Relaxed point defects in YRbSe2 (P63/mmc)

Each is one defect in a periodic cell, named by the atoms that it adds and removes. Nearby atoms may have rearranged, and its site needn't be the most stable one. Unless it was free, the lattice is the bulk crystal's, which may come from another functional.

One Se vacancy (Rb14Se27Y14, charge +2), loosely relaxed in r2SCAN:
55
Lattice="8.4415 7.3105 0 -2.1104 10.9658 0 0 0 15.9193" pbc="T T T"
Y 0.005 7.308 0.01
Y 4.221 7.318 0.011
Y 2.105 10.962 0.012
Y 4.221 14.62 0.018
Se 0.009 4.859 1.55
Se 4.217 4.884 1.567
Se 2.112 8.527 1.571
Se 6.343 8.542 1.552
Se -0.014 12.187 1.551
Se 4.216 12.173 1.567
Se 6.346 15.839 1.567
Rb 0.001 2.438 3.934
Rb 2.078 6.102 3.94
Rb 6.375 6.132 3.895
Rb 4.228 9.712 3.938
Rb 0.027 9.773 3.938
Rb 6.345 13.345 3.897
Rb 2.056 13.417 3.897
Se 4.344 4.961 6.349
Se 4.086 12.237 6.35
Se 2.111 8.529 6.444
Se 6.353 15.693 6.352
Se 0.007 4.773 6.515
Se 6.417 8.579 6.513
Se -0.084 12.234 6.511
Y 2.361 3.807 7.788
Y 6.081 11.103 7.787
Y 6.339 17.99 7.787
Y 0.056 7.239 7.992
Y 4.258 7.39 7.991
Y 2.021 10.957 7.994
Y 4.221 14.617 8.015
Se 2.151 6.037 9.527
Se 6.394 6.125 9.514
Se -0.069 9.74 9.526
Se 4.246 9.807 9.52
Se 6.328 13.33 9.514
Se 2.052 13.438 9.519
Rb 0.007 4.942 12.047
Rb 4.247 4.875 12.005
Rb 2.109 8.527 11.983
Rb 6.266 8.498 12.047
Rb 0.054 12.144 12.049
Rb 4.207 12.206 12.004
Rb 6.318 15.815 12.005
Se -0.003 2.436 14.307
Se 2.119 6.098 14.361
Se 6.329 6.089 14.371
Se -0.002 9.736 14.361
Se 4.208 9.753 14.361
Se 2.111 13.403 14.371
Se 6.327 13.403 14.37
Y 2.113 3.657 15.914
Y -2.11 10.962 15.916
Y 6.327 10.967 15.916

One Se vacancy (Rb14Se27Y14, charge +1, atomic moments summing to 0.3 μB), loosely relaxed in r2SCAN:
55
Lattice="8.4415 7.3105 0 -2.1104 10.9658 0 0 0 15.9193" pbc="T T T"
Y 0.002 7.308 0.002
Y 4.221 7.312 0.002
Y 2.11 10.965 0.002
Y 4.22 14.62 0.006
Y 6.33 18.273 -0.001
Se 0.006 4.866 1.553
Se 4.22 4.878 1.561
Se 2.112 8.528 1.559
Se 6.337 8.534 1.553
Se -0.005 12.184 1.551
Se 4.221 12.179 1.56
Se 6.339 15.838 1.559
Rb 6.348 6.108 3.941
Rb 2.091 13.403 3.942
Rb 6.34 13.381 3.943
Rb 0 2.436 3.959
Rb 2.095 6.098 3.956
Rb 4.225 9.729 3.959
Rb 0.015 9.759 3.956
Se 4.25 4.897 6.395
Se 2.112 8.527 6.427
Se -0.034 12.199 6.446
Se 4.19 12.198 6.399
Se 6.339 15.807 6.392
Se 0.004 4.833 6.455
Se 6.369 8.547 6.452
Y 2.209 3.708 7.886
Y 6.236 11.016 7.891
Y 6.333 18.164 7.89
Y 0.021 7.282 7.976
Y 4.24 7.346 7.976
Y 2.07 10.963 7.981
Y 4.223 14.622 7.991
Se 2.12 6.062 9.52
Se 6.363 6.113 9.524
Se -0.033 9.752 9.527
Se 4.237 9.77 9.524
Se 2.08 13.421 9.524
Se 6.331 13.363 9.519
Rb 0.004 4.871 11.97
Rb 4.237 4.879 11.972
Rb 2.109 8.527 11.962
Rb 6.331 8.531 11.972
Rb -0.006 12.184 11.971
Rb 4.21 12.194 11.974
Rb 6.325 15.823 11.972
Se -0.002 2.436 14.343
Se 2.11 6.092 14.359
Se 6.33 6.093 14.364
Se -0.002 9.747 14.36
Se 4.219 9.747 14.359
Se 2.106 13.401 14.362
Se 6.33 13.401 14.363
Y 2.114 3.656 15.917
Y 6.33 10.967 15.918

One Y vacancy (Rb14Se28Y13, charge -3), relaxed in r2SCAN:
55
Lattice="8.4415 7.3105 0 -2.1104 10.9658 0 0 0 15.9193" pbc="T T T"
Y 6.371 10.897 0.003
Y 2.024 10.967 0.005
Y 4.261 14.695 0.006
Se 4.223 12.184 1.509
Se 0.025 4.861 1.572
Se 4.221 4.907 1.572
Se 2.082 8.513 1.574
Se 6.173 8.628 1.646
Se 6.322 15.66 1.649
Se 0.171 12.28 1.654
Rb 0.007 2.364 3.817
Rb 6.387 6.14 3.821
Rb -0.068 9.78 3.819
Rb 2.11 6.092 3.897
Rb 4.11 9.816 3.911
Rb 6.327 13.278 3.914
Rb 2.229 13.468 3.914
Se 0.009 4.858 6.397
Se 4.231 4.89 6.398
Se 2.094 8.531 6.398
Se 6.335 8.54 6.396
Se 0.008 12.178 6.395
Se 4.223 12.185 6.44
Se 6.321 15.839 6.395
Y 2.113 3.643 7.945
Y -0.015 7.314 7.946
Y 4.23 7.321 7.946
Y -0.001 0.001 7.957
Y 2.1 10.957 7.967
Y 6.344 10.964 7.968
Y 4.216 14.635 7.968
Se 0.008 2.44 9.519
Se 2.106 6.094 9.474
Se 6.322 6.1 9.519
Se -0.005 9.738 9.518
Se 4.235 9.748 9.516
Se 2.098 13.389 9.516
Se 6.32 13.419 9.517
Rb 4.1 4.811 11.999
Rb 0.001 5.001 12
Rb 2.218 8.464 12.003
Rb 4.218 12.188 12.016
Rb 6.396 8.501 12.094
Rb -0.059 12.139 12.092
Rb 6.321 15.915 12.096
Se 0.006 2.62 14.265
Se 6.157 6 14.26
Se 0.156 9.652 14.267
Se 4.245 9.766 14.339
Se 2.105 13.373 14.342
Se 6.303 13.419 14.341
Se 2.105 6.095 14.406
Y 2.067 3.585 15.908
Y 4.304 7.314 15.91
Y -0.044 7.383 15.912

One Y vacancy (Rb14Se28Y13, charge -2, atomic moments summing to 0.6 μB), relaxed in r2SCAN:
55
Lattice="8.4415 7.3105 0 -2.1104 10.9658 0 0 0 15.9193" pbc="T T T"
Y 2.091 3.602 0.01
Y 4.288 7.329 0.023
Y 6.348 10.909 0.031
Se 4.215 12.21 1.526
Se 0.019 4.873 1.574
Se 4.228 4.896 1.575
Se 2.084 8.517 1.565
Se 6.194 8.615 1.633
Se 0.163 12.26 1.634
Se 6.321 15.654 1.617
Rb 0.007 2.373 3.855
Rb 2.116 6.093 3.93
Rb 6.383 6.134 3.858
Rb -0.056 9.764 3.861
Rb 4.13 9.804 3.944
Rb 6.332 13.297 3.962
Rb 2.204 13.46 3.959
Se 0.011 4.863 6.401
Se 4.228 4.891 6.399
Se 2.097 8.528 6.397
Se 6.337 8.539 6.391
Se 0.006 12.176 6.39
Se 4.222 12.185 6.441
Se 6.321 15.839 6.39
Y 2.114 3.64 7.946
Y -0.015 7.32 7.947
Y 4.233 7.324 7.947
Y 8.44 7.312 7.957
Y 2.096 10.955 7.967
Y 6.343 10.959 7.966
Y 4.215 14.639 7.968
Se 0.008 2.44 9.523
Se 2.107 6.094 9.472
Se 6.323 6.102 9.524
Se -0.008 9.74 9.523
Se 4.231 9.751 9.517
Se 2.101 13.388 9.514
Se 6.318 13.416 9.512
Rb 4.124 4.819 11.955
Rb -0.003 4.982 11.952
Rb 2.198 8.475 11.97
Rb 4.213 12.186 11.984
Rb 6.385 8.515 12.052
Rb -0.055 12.145 12.055
Rb 6.321 15.907 12.059
Se 0.007 2.624 14.296
Se 6.165 6.02 14.28
Se 0.134 9.665 14.281
Se 4.244 9.762 14.349
Se 2.1 13.384 14.339
Se 6.31 13.407 14.34
Se 2.113 6.069 14.387
Y -0.019 7.371 15.883
Y 2.04 10.95 15.891
Y 4.237 14.678 15.903

One interstitial Se atom (Rb14Se29Y14, charge -2), relaxed in r2SCAN:
57
Lattice="8.4415 7.3105 0 -2.1104 10.9658 0 0 0 15.9193" pbc="T T T"
Y 8.44 7.31 0.528
Se 0.022 4.895 1.437
Se 4.188 4.885 1.436
Se 2.114 8.5 1.441
Se 6.028 8.696 1.428
Se 0.3 12.358 1.428
Se 6.323 15.497 1.426
Se 4.22 12.184 1.496
Se -2.106 10.965 3.235
Rb 2.111 6.094 3.886
Rb 4.217 9.75 3.937
Rb 2.12 13.418 3.932
Rb 6.337 13.399 3.933
Rb -0.013 2.849 4.023
Rb 5.977 5.886 4.02
Rb 0.377 9.577 4.035
Se 6.286 8.553 6.438
Se 0.052 12.219 6.441
Se 4.224 12.187 6.414
Se 6.341 15.786 6.438
Se 4.164 4.845 6.504
Se 0.008 4.944 6.503
Se 2.174 8.49 6.504
Y 0.002 0.001 7.861
Y 2.098 3.644 8.03
Y 0 7.333 8.029
Y 4.244 7.305 8.031
Y 2.11 10.98 7.99
Y 6.324 10.959 7.989
Y 4.236 14.621 7.988
Se -0.02 2.398 9.519
Se 6.376 6.094 9.522
Se -0.023 9.788 9.521
Se 2.11 6.092 9.592
Se 4.221 9.754 9.56
Se 2.116 13.402 9.561
Se 6.328 13.4 9.56
Rb 4.219 12.185 11.905
Rb -0.002 4.787 11.953
Rb 4.293 4.918 11.952
Rb 6.369 8.501 11.982
Rb 2.033 8.571 11.952
Rb -0.046 12.164 11.984
Rb 6.338 15.886 11.985
Se 2.102 6.091 14.211
Se 4.196 9.768 14.19
Se 2.135 13.407 14.193
Se 6.317 13.373 14.196
Se -0.011 2.358 14.404
Se 6.393 6.125 14.394
Se -0.064 9.79 14.397
Y 2.124 3.65 15.793
Y -0.017 7.303 15.799
Y 4.215 7.325 15.791
Y 2.12 10.979 15.817
Y 6.307 10.966 15.813
Y 4.221 14.605 15.811

One interstitial Se atom (Rb14Se29Y14, charge -1, atomic moments summing to 0.7 μB), relaxed in r2SCAN:
57
Lattice="8.4415 7.3105 0 -2.1104 10.9658 0 0 0 15.9193" pbc="T T T"
Y 6.336 18.206 0.328
Se 6.323 15.44 1.271
Se 4.198 4.884 1.441
Se 0.005 4.856 1.49
Se 2.127 8.491 1.483
Se 6.168 8.674 1.48
Se 4.196 12.201 1.504
Se 0.182 12.324 1.5
Se 6.329 17.457 3.049
Rb 0.011 2.381 3.937
Rb 1.984 6.079 3.941
Rb 5.562 6.421 4.05
Rb 4.307 9.873 3.963
Rb 2.183 13.551 3.953
Rb 6.335 13.604 3.972
Rb 0.758 10.075 4.059
Se -0.012 4.877 6.421
Se 4.217 12.211 6.416
Se 4.167 4.86 6.513
Se 2.185 8.49 6.481
Se 6.319 8.569 6.464
Se 0.032 12.239 6.452
Se 6.337 15.85 6.475
Y -2.098 10.968 7.937
Y 2.084 3.659 8.026
Y -0.014 7.321 7.981
Y 4.238 7.313 8.049
Y 2.121 10.99 8.005
Y 6.33 10.984 7.986
Y 4.245 14.644 7.993
Se -0.025 2.429 9.539
Se 0.005 9.762 9.525
Se 2.096 6.101 9.575
Se 6.361 6.107 9.557
Se 4.222 9.766 9.561
Se 2.111 13.409 9.56
Se 6.336 13.402 9.558
Rb 0.004 4.804 11.946
Rb 4.273 4.886 11.927
Rb 2.071 8.565 11.941
Rb 4.214 12.184 11.911
Rb 6.348 8.53 11.975
Rb -0.065 12.154 11.954
Rb 6.352 15.87 11.966
Se 2.149 6.074 14.238
Se 2.069 13.371 14.228
Se 6.325 13.369 14.222
Se 4.199 9.768 14.266
Se -0.02 2.362 14.405
Se 6.369 6.12 14.372
Se -0.029 9.763 14.393
Y 2.089 3.643 15.833
Y 0.07 7.253 15.78
Y 4.238 7.335 15.831
Y 6.315 10.991 15.838
Y 4.139 14.573 15.759
Y 2.112 10.967 15.861

One interstitial Y atom (Rb14Se28Y15, charge +3), loosely relaxed in r2SCAN:
57
Lattice="8.4415 7.3105 0 -2.1104 10.9658 0 0 0 15.9193" pbc="T T T"
Y 4.182 7.443 -0.001
Y 2.105 11.105 0.028
Y 4.178 14.73 0.019
Y -0.009 0.115 0.104
Y -0.026 7.475 0.092
Se 6.228 8.636 1.5
Se 4.308 12.283 1.488
Se 0.009 4.969 1.609
Se 4.18 4.987 1.604
Se 1.989 8.821 1.711
Se 0.003 12.104 1.931
Se 6.498 16.09 1.91
Rb 2.088 3.678 3.969
Rb 6.162 6.278 3.963
Rb 2.145 6.67 3.962
Rb 7.771 9.763 3.984
Rb 4.21 9.949 3.957
Rb 2.777 13.481 3.95
Rb 6.379 13.457 3.968
Y -0.119 9.999 4.093
Se 1.853 8.917 6.138
Se -0.07 12.171 6.089
Se 6.432 16.123 6.068
Se 4.143 5.011 6.346
Se -0.03 4.988 6.35
Se 6.185 8.645 6.453
Se 4.256 12.299 6.458
Y -0.078 7.49 7.86
Y 8.38 7.461 7.894
Y 2.056 11.143 7.934
Y 4.117 14.731 7.936
Y 2.036 3.856 7.964
Y 4.183 7.431 7.974
Y 6.295 11.091 8.004
Se 6.294 6.206 9.429
Se 2.014 6.279 9.425
Se -0.07 9.903 9.412
Se 2.03 13.568 9.446
Se 6.288 13.617 9.431
Se 0 2.552 9.472
Se 4.108 9.871 9.477
Rb -0.052 5.022 11.943
Rb 2.012 8.68 11.942
Rb -0.007 12.287 11.947
Rb 4.186 12.345 11.943
Rb 4.178 5.034 11.953
Rb 6.304 8.636 11.951
Rb 6.31 16.015 11.954
Se 0.05 2.518 14.418
Se 2.053 6.248 14.42
Se 4.16 9.863 14.372
Se 2.073 13.55 14.44
Se 6.33 13.598 14.431
Se 6.332 6.202 14.463
Se -0.035 9.895 14.461
Y 2.079 3.852 15.903
Y 6.344 11.076 15.861

One interstitial Y atom (Rb14Se28Y15, charge +2, atomic moments summing to 0.6 μB), loosely relaxed in r2SCAN:
57
Lattice="8.4415 7.3105 0 -2.1104 10.9658 0 0 0 15.9193" pbc="T T T"
Y 2.106 11.104 0.012
Y 4.217 14.754 0.043
Y 8.412 7.417 0.096
Y -0.03 7.475 0.053
Se 6.206 8.636 1.49
Se 4.304 12.284 1.496
Se 0.009 4.98 1.597
Se 4.176 4.996 1.611
Se 2.02 8.763 1.587
Se 6.422 16.017 1.775
Se -0.009 12.164 1.863
Rb 2.058 3.736 3.973
Rb 6.256 6.259 3.972
Rb 2.163 6.743 3.965
Rb 7.769 9.726 3.98
Rb 4.121 9.928 3.965
Rb 2.699 13.408 3.96
Rb 6.389 13.485 3.973
Y -0.209 10.19 4.099
Se -0.046 12.232 6.155
Se 6.387 16.039 6.195
Se 4.152 5.011 6.34
Se 1.907 8.836 6.286
Se -0.014 4.994 6.356
Se 6.173 8.647 6.461
Se 4.274 12.299 6.455
Y 8.369 7.442 7.89
Y -0.063 7.491 7.894
Y 4.19 14.761 7.912
Y 2.062 3.857 7.978
Y 4.142 7.445 7.967
Y 2.078 11.127 7.953
Y 6.312 11.099 8.006
Se 6.284 6.219 9.441
Se -0.071 9.919 9.443
Se 2.063 13.569 9.442
Se 0.008 2.535 9.469
Se 2.029 6.243 9.477
Se 4.137 9.876 9.504
Se 6.295 13.587 9.476
Rb -0.054 4.995 11.939
Rb 4.194 5.021 11.944
Rb 6.309 8.639 11.944
Rb 2.013 8.667 11.939
Rb 0.01 12.312 11.944
Rb 4.183 12.354 11.939
Rb 6.303 16.012 11.942
Se 0.039 2.516 14.418
Se 2.052 6.218 14.385
Se 6.324 6.206 14.437
Se -0.045 9.91 14.433
Se 4.169 9.874 14.35
Se 2.086 13.555 14.443
Se 6.321 13.578 14.399
Y 2.089 3.843 15.898
Y 4.162 7.443 15.897
Y 6.339 11.083 15.863

Se in place of one Rb atom (Rb13Se29Y14, charge +1), loosely relaxed in r2SCAN:
56
Lattice="8.4415 7.3105 0 -2.1104 10.9658 0 0 0 15.9193" pbc="T T T"
Y -2.005 10.948 0.027
Y 2.147 10.986 0.019
Y 6.376 11.113 0.03
Se 0.042 4.916 1.51
Se 4.199 4.887 1.539
Se 6.347 15.83 1.548
Se 2.117 8.53 1.565
Se 0.024 12.202 1.555
Se 4.227 12.238 1.571
Se 6.559 8.664 1.916
Rb 6.318 5.872 3.975
Rb 2.051 6.007 3.975
Se 7.894 8.904 3.971
Rb -0.071 9.814 3.974
Rb 4.132 9.832 3.975
Rb 6.434 13.271 3.974
Rb 2.005 13.435 3.975
Se 6.562 8.661 6.028
Se 0.042 4.912 6.44
Se 4.2 4.884 6.41
Se 2.119 8.526 6.384
Se 0.028 12.198 6.396
Se 4.229 12.236 6.379
Se 6.349 15.826 6.401
Y -2.005 10.944 7.921
Y 2.15 10.981 7.93
Y 6.378 11.107 7.919
Y 2.095 3.627 7.955
Y 4.07 7.223 7.993
Y -0.003 7.327 7.955
Y 4.209 14.652 7.952
Se 6.33 6.187 9.414
Se 4.313 9.714 9.384
Se -0.045 2.418 9.458
Se 0.039 9.773 9.522
Se 2.126 13.404 9.524
Se 6.32 13.439 9.536
Se 2.101 6.087 9.568
Rb -0.023 4.847 11.935
Rb 4.295 4.886 11.935
Rb 6.331 8.542 11.934
Rb 2.177 8.587 11.935
Rb 4.221 12.12 11.935
Rb -0.025 12.238 11.935
Rb 6.308 15.911 11.934
Se 2.1 6.092 14.303
Se 0.038 9.774 14.345
Se 2.124 13.409 14.345
Se 6.319 13.444 14.33
Se -0.047 2.422 14.41
Se 6.328 6.19 14.456
Se 4.314 9.717 14.485
Y 2.093 3.631 15.914
Y 4.07 7.228 15.879
Y -0.005 7.331 15.914
Y 4.209 14.654 15.917

Se in place of one Rb atom (Rb13Se29Y14, charge -1), relaxed in r2SCAN:
56
Lattice="8.4415 7.3105 0 -2.1104 10.9658 0 0 0 15.9193" pbc="T T T"
Se 0.002 12.179 1.384
Se -0.019 4.874 1.463
Se 4.239 4.904 1.52
Se 2.123 8.504 1.513
Se 6.322 8.556 1.45
Se 4.212 12.176 1.505
Se 6.323 15.827 1.512
Rb 0.039 9.634 3.904
Rb 4.326 9.72 3.942
Rb 6.374 13.285 3.95
Rb 2.165 13.448 3.917
Rb 2.018 5.815 3.959
Rb 6.55 6.361 3.962
Se 1.165 1.703 4.414
Se 4.193 4.911 6.418
Se 2.086 8.532 6.402
Se 4.187 12.184 6.411
Se 6.287 15.861 6.417
Se -0.049 4.933 6.494
Se 6.26 8.566 6.504
Se -0.09 12.251 6.601
Y 4.17 14.629 7.949
Y 2.046 3.782 8.017
Y 4.183 7.332 7.974
Y 8.312 7.315 8.006
Y -0.062 7.355 7.976
Y 2.144 10.928 7.983
Y 6.319 10.996 7.985
Se -0.041 9.799 9.518
Se 2.054 13.404 9.5
Se 6.267 13.446 9.544
Se -0.055 2.468 9.572
Se 6.26 6.079 9.561
Se 2.061 6.162 9.575
Se 4.183 9.772 9.56
Rb -0.049 4.905 11.944
Rb 4.183 4.865 11.941
Rb 6.295 8.527 11.946
Rb 2.07 8.566 11.948
Rb -0.021 12.204 11.934
Rb 4.184 12.216 11.934
Rb 6.313 15.862 11.931
Se -0.02 2.451 14.288
Se 2.103 6.102 14.3
Se 6.32 6.083 14.301
Se -0.022 9.736 14.3
Se 4.201 9.762 14.291
Se 2.109 13.414 14.31
Se 6.299 13.423 14.302
Y 2.097 3.659 15.885
Y -0.009 7.298 15.876
Y 4.227 7.324 15.869
Y 8.433 7.328 15.877
Y 2.091 10.962 15.868
Y 6.328 10.973 15.868
Y 4.208 14.63 15.888

Se in place of one Rb atom (Rb13Se29Y14, charge -3), loosely relaxed in r2SCAN:
56
Lattice="8.4415 7.3105 0 -2.1104 10.9658 0 0 0 15.9193" pbc="T T T"
Y 6.544 10.841 0.725
Se 0.353 5.126 1.355
Se 6.259 8.096 1.379
Se 0.015 12.142 1.441
Se 4.26 4.826 1.516
Se 2.112 8.512 1.506
Se 6.387 15.808 1.504
Se 4.108 12.223 1.608
Se 7.225 10.474 3.408
Rb -0.049 9.855 3.929
Rb 1.897 13.413 3.948
Rb 2.006 5.921 3.993
Rb 6.442 6.212 3.996
Rb 4.214 9.661 3.98
Rb 6.322 13.439 3.996
Se 4.233 4.865 6.442
Se 4.17 12.189 6.436
Se 0.029 4.905 6.547
Se 2.092 8.5 6.454
Se 6.314 8.466 6.542
Se -0.006 12.169 6.491
Se 6.348 15.838 6.472
Y 6.338 10.947 7.907
Y 2.093 3.649 7.992
Y 0.008 7.29 8.03
Y 4.227 7.299 8.014
Y 8.436 7.31 8.004
Y 2.092 10.955 7.992
Y 4.22 14.601 7.99
Se 4.232 9.75 9.542
Se 6.309 13.37 9.546
Se -0.018 2.431 9.561
Se 2.12 6.076 9.594
Se 6.341 6.055 9.575
Se 0 9.74 9.593
Se 2.119 13.38 9.56
Rb 4.254 4.817 11.917
Rb -0.058 4.82 11.994
Rb 6.336 8.519 12.011
Rb 2.188 8.557 11.955
Rb 4.282 12.132 12.005
Rb -0.027 12.223 11.97
Rb 6.365 15.739 11.968
Se 2.145 6.049 14.148
Se 6.356 5.978 14.22
Se 0.04 9.767 14.227
Se 2.162 13.372 14.273
Se -0.04 2.431 14.422
Se 4.29 9.748 14.408
Se 6.346 13.298 14.426
Y 2.151 3.64 15.848
Y 4.185 7.249 15.782
Y 0.029 7.33 15.771
Y 6.33 18.229 15.85
Y 2.157 10.935 15.883
Y 4.264 14.567 15.893

Se in place of one Rb atom (Rb13Se29Y14, charge +2, atomic moments summing to 0.7 μB), relaxed in r2SCAN:
56
Lattice="8.4415 7.3105 0 -2.1104 10.9658 0 0 0 15.9193" pbc="T T T"
Y -1.993 10.943 0.025
Y 2.148 10.985 0.02
Y 6.373 11.13 0.013
Y 4.208 14.653 -0.001
Se 0.04 4.909 1.506
Se 4.199 4.883 1.538
Se 6.347 15.83 1.548
Se 2.117 8.524 1.566
Se 0.028 12.199 1.563
Se 4.232 12.235 1.57
Se 6.592 8.677 1.956
Rb 6.311 5.842 3.975
Rb 2.047 6.003 3.976
Se 7.924 8.874 3.977
Rb -0.061 9.796 3.976
Rb 4.113 9.84 3.974
Rb 6.435 13.274 3.975
Rb 2.008 13.434 3.975
Se 6.589 8.675 5.993
Se 0.038 4.907 6.445
Se 4.199 4.883 6.411
Se 2.119 8.521 6.383
Se 0.025 12.199 6.388
Se 4.231 12.234 6.382
Se 6.347 15.827 6.402
Y -1.995 10.941 7.924
Y 2.148 10.981 7.928
Y 6.372 11.125 7.937
Y 4.207 14.654 7.95
Y 2.096 3.629 7.957
Y 4.057 7.219 7.996
Y 0.001 7.33 7.953
Se -0.052 2.417 9.448
Se 6.328 6.198 9.399
Se 4.312 9.714 9.375
Se 0.039 9.775 9.519
Se 2.124 13.406 9.517
Se 6.318 13.45 9.537
Se 2.092 6.084 9.566
Rb -0.028 4.846 11.934
Rb 4.293 4.89 11.934
Rb 6.325 8.546 11.933
Rb 2.174 8.587 11.934
Rb 4.213 12.123 11.934
Rb -0.029 12.241 11.933
Rb 6.303 15.925 11.933
Se 2.093 6.086 14.304
Se 0.041 9.775 14.348
Se 2.124 13.409 14.349
Se 6.318 13.452 14.328
Se -0.053 2.418 14.419
Se 6.328 6.198 14.47
Se 4.315 9.716 14.493
Y 2.095 3.629 15.911
Y 4.058 7.223 15.874
Y -0.002 7.331 15.915

Se in place of one Rb atom (Rb13Se29Y14, charge -2, atomic moments summing to 0.7 μB), relaxed in r2SCAN:
56
Lattice="8.4415 7.3105 0 -2.1104 10.9658 0 0 0 15.9193" pbc="T T T"
Y 6.481 10.861 0.442
Se 0.27 5.145 1.449
Se 4.237 4.828 1.533
Se 6.195 8.138 1.456
Se 2.116 8.537 1.523
Se 0.025 12.139 1.472
Se 6.36 15.807 1.538
Se 4.15 12.211 1.599
Se 7.442 10.332 3.017
Rb 2.093 6.014 4.01
Rb 6.408 6.121 4.018
Rb 4.305 9.708 3.972
Rb -0.051 9.846 3.959
Rb 6.385 13.326 3.983
Rb 1.929 13.402 3.968
Se 4.23 4.86 6.443
Se 2.108 8.515 6.437
Se 4.2 12.176 6.428
Se 6.346 15.818 6.449
Se 0.018 4.879 6.495
Se 6.32 8.49 6.491
Se -0.006 12.168 6.48
Y 6.341 10.943 7.948
Y 2.094 3.64 7.986
Y 0.009 7.283 8.007
Y 4.231 7.304 8.003
Y 8.436 7.305 7.987
Y 2.095 10.957 7.991
Y 4.222 14.599 7.989
Se -0.011 2.423 9.566
Se 2.116 6.076 9.583
Se 6.337 6.061 9.571
Se -0.004 9.732 9.58
Se 4.224 9.744 9.558
Se 2.118 13.387 9.564
Se 6.316 13.377 9.554
Rb 4.235 4.838 11.938
Rb -0.055 4.823 11.986
Rb 2.158 8.542 11.964
Rb 6.344 8.517 12
Rb 4.257 12.148 12.001
Rb -0.019 12.215 11.966
Rb 6.344 15.765 11.974
Se 2.095 6.044 14.231
Se 6.341 6.018 14.288
Se 0.015 9.783 14.275
Se 2.136 13.391 14.313
Se -0.028 2.425 14.437
Se 4.292 9.747 14.414
Se 6.339 13.313 14.433
Y 4.15 7.25 15.814
Y 0.003 7.364 15.815
Y 2.142 3.629 15.91
Y 2.151 10.95 15.902
Y 4.241 14.58 15.914
Y 6.325 18.237 15.913

Se in place of one Y atom (Rb14Se29Y13, charge +1), relaxed in r2SCAN:
56
Lattice="8.4415 7.3105 0 -2.1104 10.9658 0 0 0 15.9193" pbc="T T T"
Se -0.001 0.005 0
Y 2.103 3.664 0.004
Y 4.213 7.312 0.002
Y 6.323 10.971 0.002
Se 4.201 4.851 1.549
Se 6.451 8.45 1.485
Se 2.129 8.539 1.549
Se -0.134 12.117 1.477
Se 6.337 15.993 1.473
Se -0.017 4.903 1.554
Se 4.222 12.196 1.57
Rb -0.005 2.445 4.009
Rb 2.109 6.097 4.004
Rb 6.325 6.084 4.008
Rb 4.254 9.729 4.002
Rb 0.002 9.751 4.008
Rb 2.072 13.384 4.003
Rb 6.331 13.449 4.002
Se -0.002 4.879 6.394
Se 4.217 4.871 6.397
Se 2.112 8.53 6.396
Se 6.333 8.528 6.396
Se -0.002 12.185 6.397
Se 4.221 12.186 6.389
Se 6.333 15.843 6.398
Y 2.106 3.656 7.959
Y -0.001 7.311 7.961
Y 4.219 7.312 7.958
Y 8.44 7.312 7.958
Y 2.109 10.967 7.957
Y 6.33 10.967 7.956
Y 4.219 14.622 7.957
Se -0.005 2.435 9.518
Se 2.108 6.092 9.527
Se 6.33 6.094 9.518
Se 4.214 9.748 9.52
Se -0.005 9.751 9.519
Se 2.108 13.407 9.519
Se 6.328 13.4 9.519
Rb -0.007 4.831 11.913
Rb 4.253 4.897 11.912
Rb 6.325 8.53 11.906
Rb 2.07 8.55 11.912
Rb -0.002 12.197 11.906
Rb 4.218 12.186 11.911
Rb 6.33 15.835 11.905
Se 2.101 6.088 14.347
Se -0.014 2.29 14.44
Se 6.456 6.167 14.439
Se 4.192 9.744 14.365
Se -0.13 9.834 14.43
Se 2.118 13.432 14.365
Se 6.341 13.383 14.363
Y 0 7.313 15.914
Y 2.11 10.973 15.915
Y 4.217 14.62 15.911

Se in place of one Y atom (Rb14Se29Y13, charge -1), relaxed in r2SCAN:
56
Lattice="8.4415 7.3105 0 -2.1104 10.9658 0 0 0 15.9193" pbc="T T T"
Y 2.101 3.619 0.022
Y 4.226 7.395 0.119
Y 6.259 10.934 0.137
Se -0.077 12.081 1.425
Se 6.364 15.942 1.404
Se 2.012 8.537 1.55
Se 4.128 12.278 1.55
Se 0.013 4.915 1.55
Se 4.205 4.859 1.572
Se 5.905 8.766 1.856
Rb -0.054 2.4 3.874
Rb 2.115 6.127 3.948
Rb 6.352 6.149 3.882
Rb -0.076 9.75 3.914
Rb 2.02 13.407 3.937
Rb 6.307 13.443 3.909
Rb 3.932 9.918 4.055
Se -0.008 4.873 6.366
Se 4.228 4.876 6.379
Se 2.067 8.521 6.429
Se 6.316 8.54 6.389
Se -0.015 12.171 6.38
Se 4.21 12.232 6.423
Se 6.313 15.841 6.398
Y 2.103 3.647 7.928
Y 4.221 7.307 7.933
Y 6.338 10.978 7.937
Y -0.026 7.299 7.966
Y 8.432 7.313 7.952
Y 2.092 10.973 7.969
Y 4.209 14.636 7.974
Se 0.003 2.439 9.509
Se 2.105 6.05 9.483
Se 6.328 6.108 9.528
Se -0.003 9.738 9.514
Se 4.242 9.758 9.474
Se 2.085 13.406 9.524
Se 6.318 13.404 9.538
Rb 2.377 8.362 11.853
Rb 0.011 4.837 11.986
Rb 4.293 4.872 11.962
Rb 6.368 8.543 11.97
Rb -0.028 12.123 12.023
Rb 4.195 12.147 11.956
Rb 6.374 15.875 12.028
Se 0.414 9.501 14.054
Se 6.303 13.347 14.346
Se 2.126 13.431 14.33
Se 2.183 5.994 14.361
Se 4.293 9.742 14.365
Se -0.067 2.308 14.502
Se 6.407 6.231 14.484
Y 0.032 7.346 15.785
Se 8.396 7.331 15.837
Y 2.06 10.9 15.801
Y 4.239 14.65 15.905
